Relaxed surfaces of W7Si2Tc (P4/mmm)

Miller indices refer to the conventional cell with roughly a = 3.2 Å, c = 29.9 Å. A slab's termination, or an adsorbate's site, needn't be the most stable one. Unless it was free, the lattice is the bulk crystal's, which may come from another functional.

A (001) slab with Si2W3 beyond the crystal's formula (Si6Tc2W17), relaxed in r2SCAN:
25
Lattice="3.1652 0 0 0 3.1652 0 0 0 51.0192" pbc="T T F"
Si 0 0 7.779
W 1.583 1.583 8.975
W 0 0 10.546
W 1.583 1.583 12.144
W 0 0 13.7
W 1.583 1.583 15.306
W 0 0 16.869
W 1.583 1.583 18.476
W 0 0 19.979
Tc 1.583 1.583 21.697
Si 0 0 22.848
Si 1.583 1.583 24.215
W 0 0 25.51
Si 1.583 1.583 26.804
Si 0 0 28.172
Tc 1.583 1.583 29.323
W 0 0 31.04
W 1.583 1.583 32.543
W 0 0 34.15
W 1.583 1.583 35.713
W 0 0 37.319
W 1.583 1.583 38.875
W 0 0 40.473
W 1.583 1.583 42.045
Si 0 0 43.24

A (001) slab with Si2W beyond the crystal's formula (Si6Tc2W15), relaxed in r2SCAN:
23
Lattice="3.1652 0 0 0 3.1652 0 0 0 47.8488" pbc="T T F"
Si 1.583 1.583 7.763
W 0 0 8.971
W 1.583 1.583 10.536
W 0 0 12.141
W 1.583 1.583 13.695
W 0 0 15.301
W 1.583 1.583 16.876
W 0 0 18.398
Tc 1.583 1.583 20.108
Si 0 0 21.264
Si 1.583 1.583 22.63
W 0 0 23.924
Si 1.583 1.583 25.219
Si 0 0 26.584
Tc 1.583 1.583 27.741
W 0 0 29.45
W 1.583 1.583 30.972
W 0 0 32.548
W 1.583 1.583 34.154
W 0 0 35.708
W 1.583 1.583 37.313
W 0 0 38.878
Si 1.583 1.583 40.086

A (001) slab with Si2W9 beyond the crystal's formula (Si6Tc2W23), relaxed in r2SCAN:
31
Lattice="3.1652 0 0 0 3.1652 0 0 0 60.5413" pbc="T T F"
Si 1.583 1.583 7.783
W 0 0 8.986
W 1.583 1.583 10.551
W 0 0 12.154
W 1.583 1.583 13.706
W 0 0 15.313
W 1.583 1.583 16.881
W 0 0 18.484
W 1.583 1.583 20.059
W 0 0 21.649
W 1.583 1.583 23.234
W 0 0 24.743
Tc 1.583 1.583 26.457
Si 0 0 27.609
Si 1.583 1.583 28.977
W 0 0 30.271
Si 1.583 1.583 31.564
Si 0 0 32.932
Tc 1.583 1.583 34.084
W 0 0 35.798
W 1.583 1.583 37.307
W 0 0 38.892
W 1.583 1.583 40.482
W 0 0 42.058
W 1.583 1.583 43.66
W 0 0 45.228
W 1.583 1.583 46.835
W 0 0 48.387
W 1.583 1.583 49.99
W 0 0 51.556
Si 1.583 1.583 52.758

A (001) slab with Si2W13 beyond the crystal's formula (Si6Tc2W27), relaxed in r2SCAN:
35
Lattice="3.1652 0 0 0 3.1652 0 0 0 66.9873" pbc="T T F"
Si 1.583 1.583 7.843
W 0 0 9.045
W 1.583 1.583 10.611
W 0 0 12.211
W 1.583 1.583 13.762
W 0 0 15.371
W 1.583 1.583 16.936
W 0 0 18.538
W 1.583 1.583 20.111
W 0 0 21.706
W 1.583 1.583 23.284
W 0 0 24.87
W 1.583 1.583 26.458
W 0 0 27.966
Tc 1.583 1.583 29.68
Si 0 0 30.832
Si 1.583 1.583 32.2
W 0 0 33.494
Si 1.583 1.583 34.788
Si 0 0 36.155
Tc 1.583 1.583 37.307
W 0 0 39.021
W 1.583 1.583 40.529
W 0 0 42.118
W 1.583 1.583 43.703
W 0 0 45.281
W 1.583 1.583 46.876
W 0 0 48.45
W 1.583 1.583 50.051
W 0 0 51.616
W 1.583 1.583 53.225
W 0 0 54.776
W 1.583 1.583 56.376
W 0 0 57.942
Si 1.583 1.583 59.145

A (001) slab with Si2W11 beyond the crystal's formula (Si6Tc2W25), relaxed in r2SCAN:
33
Lattice="3.1652 0 0 0 3.1652 0 0 0 63.5541" pbc="T T F"
Si 0 0 7.703
W 1.583 1.583 8.903
W 0 0 10.473
W 1.583 1.583 12.069
W 0 0 13.626
W 1.583 1.583 15.228
W 0 0 16.802
W 1.583 1.583 18.395
W 0 0 19.979
W 1.583 1.583 21.567
W 0 0 23.147
W 1.583 1.583 24.74
W 0 0 26.246
Tc 1.583 1.583 27.962
Si 0 0 29.115
Si 1.583 1.583 30.483
W 0 0 31.777
Si 1.583 1.583 33.072
Si 0 0 34.439
Tc 1.583 1.583 35.592
W 0 0 37.308
W 1.583 1.583 38.814
W 0 0 40.407
W 1.583 1.583 41.987
W 0 0 43.575
W 1.583 1.583 45.159
W 0 0 46.752
W 1.583 1.583 48.326
W 0 0 49.928
W 1.583 1.583 51.486
W 0 0 53.081
W 1.583 1.583 54.651
Si 0 0 55.851

A (001) slab with Si2W7 beyond the crystal's formula (Si6Tc2W21), relaxed in r2SCAN:
29
Lattice="3.1652 0 0 0 3.1652 0 0 0 57.3536" pbc="T T F"
Si 0 0 7.772
W 1.583 1.583 8.969
W 0 0 10.542
W 1.583 1.583 12.138
W 0 0 13.696
W 1.583 1.583 15.299
W 0 0 16.874
W 1.583 1.583 18.47
W 0 0 20.046
W 1.583 1.583 21.642
W 0 0 23.148
Tc 1.583 1.583 24.864
Si 0 0 26.016
Si 1.583 1.583 27.383
W 0 0 28.677
Si 1.583 1.583 29.971
Si 0 0 31.338
Tc 1.583 1.583 32.49
W 0 0 34.205
W 1.583 1.583 35.712
W 0 0 37.307
W 1.583 1.583 38.883
W 0 0 40.479
W 1.583 1.583 42.054
W 0 0 43.658
W 1.583 1.583 45.215
W 0 0 46.812
W 1.583 1.583 48.385
Si 0 0 49.582

A (001) slab with Si2W5 beyond the crystal's formula (Si6Tc2W19), relaxed in r2SCAN:
27
Lattice="3.1652 0 0 0 3.1652 0 0 0 54.1962" pbc="T T F"
Si 1.583 1.583 7.767
W 0 0 8.972
W 1.583 1.583 10.538
W 0 0 12.139
W 1.583 1.583 13.695
W 0 0 15.305
W 1.583 1.583 16.875
W 0 0 18.471
W 1.583 1.583 20.056
W 0 0 21.569
Tc 1.583 1.583 23.282
Si 0 0 24.437
Si 1.583 1.583 25.804
W 0 0 27.098
Si 1.583 1.583 28.392
Si 0 0 29.76
Tc 1.583 1.583 30.914
W 0 0 32.627
W 1.583 1.583 34.14
W 0 0 35.725
W 1.583 1.583 37.322
W 0 0 38.891
W 1.583 1.583 40.501
W 0 0 42.057
W 1.583 1.583 43.658
W 0 0 45.225
Si 1.583 1.583 46.429

A (001) slab with Si4TcW6 beyond the crystal's formula (Si6Tc2W13), relaxed in r2SCAN:
21
Lattice="3.1652 0 0 0 3.1652 0 0 0 44.6767" pbc="T T F"
Si 0 0 7.803
W 1.583 1.583 8.99
W 0 0 10.561
W 1.583 1.583 12.159
W 0 0 13.699
W 1.583 1.583 15.314
W 0 0 16.807
Tc 1.583 1.583 18.524
Si 0 0 19.676
Si 1.583 1.583 21.044
W 0 0 22.338
Si 1.583 1.583 23.633
Si 0 0 25.001
Tc 1.583 1.583 26.153
W 0 0 27.869
W 1.583 1.583 29.363
W 0 0 30.978
W 1.583 1.583 32.518
W 0 0 34.116
W 1.583 1.583 35.687
Si 0 0 36.874

A (001) slab with Si4TcW4 beyond the crystal's formula (Si10Tc4W25), relaxed in r2SCAN:
39
Lattice="3.1652 0 0 0 3.1652 0 0 0 71.4414" pbc="T T F"
Si 1.583 1.583 7.78
W 0 0 8.988
W 1.583 1.583 10.557
W 0 0 12.142
W 1.583 1.583 13.713
W 0 0 15.233
Tc 1.583 1.583 16.939
Si 0 0 18.099
Si 1.583 1.583 19.461
W 0 0 20.756
Si 1.583 1.583 22.051
Si 0 0 23.42
Tc 1.583 1.583 24.57
W 0 0 26.285
W 1.583 1.583 27.793
W 0 0 29.384
W 1.583 1.583 30.965
W 0 0 32.55
W 1.583 1.583 34.136
W 0 0 35.721
W 1.583 1.583 37.305
W 0 0 38.891
W 1.583 1.583 40.477
W 0 0 42.058
W 1.583 1.583 43.649
W 0 0 45.156
Tc 1.583 1.583 46.872
Si 0 0 48.022
Si 1.583 1.583 49.39
W 0 0 50.686
Si 1.583 1.583 51.98
Si 0 0 53.343
Tc 1.583 1.583 54.503
W 0 0 56.208
W 1.583 1.583 57.728
W 0 0 59.299
W 1.583 1.583 60.885
W 0 0 62.453
Si 1.583 1.583 63.661

A (001) slab with Si4TcW2 beyond the crystal's formula (Si10Tc4W23), relaxed in r2SCAN:
37
Lattice="3.1652 0 0 0 3.1652 0 0 0 68.271" pbc="T T F"
Si 0 0 7.811
W 1.583 1.583 8.995
W 0 0 10.56
W 1.583 1.583 12.16
W 0 0 13.631
Tc 1.583 1.583 15.363
Si 0 0 16.503
Si 1.583 1.583 17.873
W 0 0 19.173
Si 1.583 1.583 20.462
Si 0 0 21.828
Tc 1.583 1.583 22.986
W 0 0 24.695
W 1.583 1.583 26.206
W 0 0 27.796
W 1.583 1.583 29.378
W 0 0 30.964
W 1.583 1.583 32.551
W 0 0 34.136
W 1.583 1.583 35.72
W 0 0 37.307
W 1.583 1.583 38.893
W 0 0 40.475
W 1.583 1.583 42.065
W 0 0 43.576
Tc 1.583 1.583 45.285
Si 0 0 46.443
Si 1.583 1.583 47.809
W 0 0 49.098
Si 1.583 1.583 50.398
Si 0 0 51.768
Tc 1.583 1.583 52.908
W 0 0 54.64
W 1.583 1.583 56.111
W 0 0 57.711
W 1.583 1.583 59.276
Si 0 0 60.46

A (001) slab with TcW6 beyond the crystal's formula (Si6Tc4W27), relaxed in r2SCAN:
37
Lattice="3.1652 0 0 0 3.1652 0 0 0 69.2887" pbc="T T F"
Si 0 0 7.45
Tc 1.583 1.583 8.57
W 0 0 10.203
W 1.583 1.583 11.751
W 0 0 13.333
W 1.583 1.583 14.924
W 0 0 16.503
W 1.583 1.583 18.095
W 0 0 19.676
W 1.583 1.583 21.265
W 0 0 22.847
W 1.583 1.583 24.434
W 0 0 26.015
W 1.583 1.583 27.607
W 0 0 29.115
Tc 1.583 1.583 30.83
Si 0 0 31.982
Si 1.583 1.583 33.35
W 0 0 34.644
Si 1.583 1.583 35.938
Si 0 0 37.306
Tc 1.583 1.583 38.458
W 0 0 40.173
W 1.583 1.583 41.682
W 0 0 43.274
W 1.583 1.583 44.854
W 0 0 46.442
W 1.583 1.583 48.024
W 0 0 49.613
W 1.583 1.583 51.194
W 0 0 52.786
W 1.583 1.583 54.364
W 0 0 55.956
W 1.583 1.583 57.538
W 0 0 59.085
Tc 1.583 1.583 60.718
Si 0 0 61.839
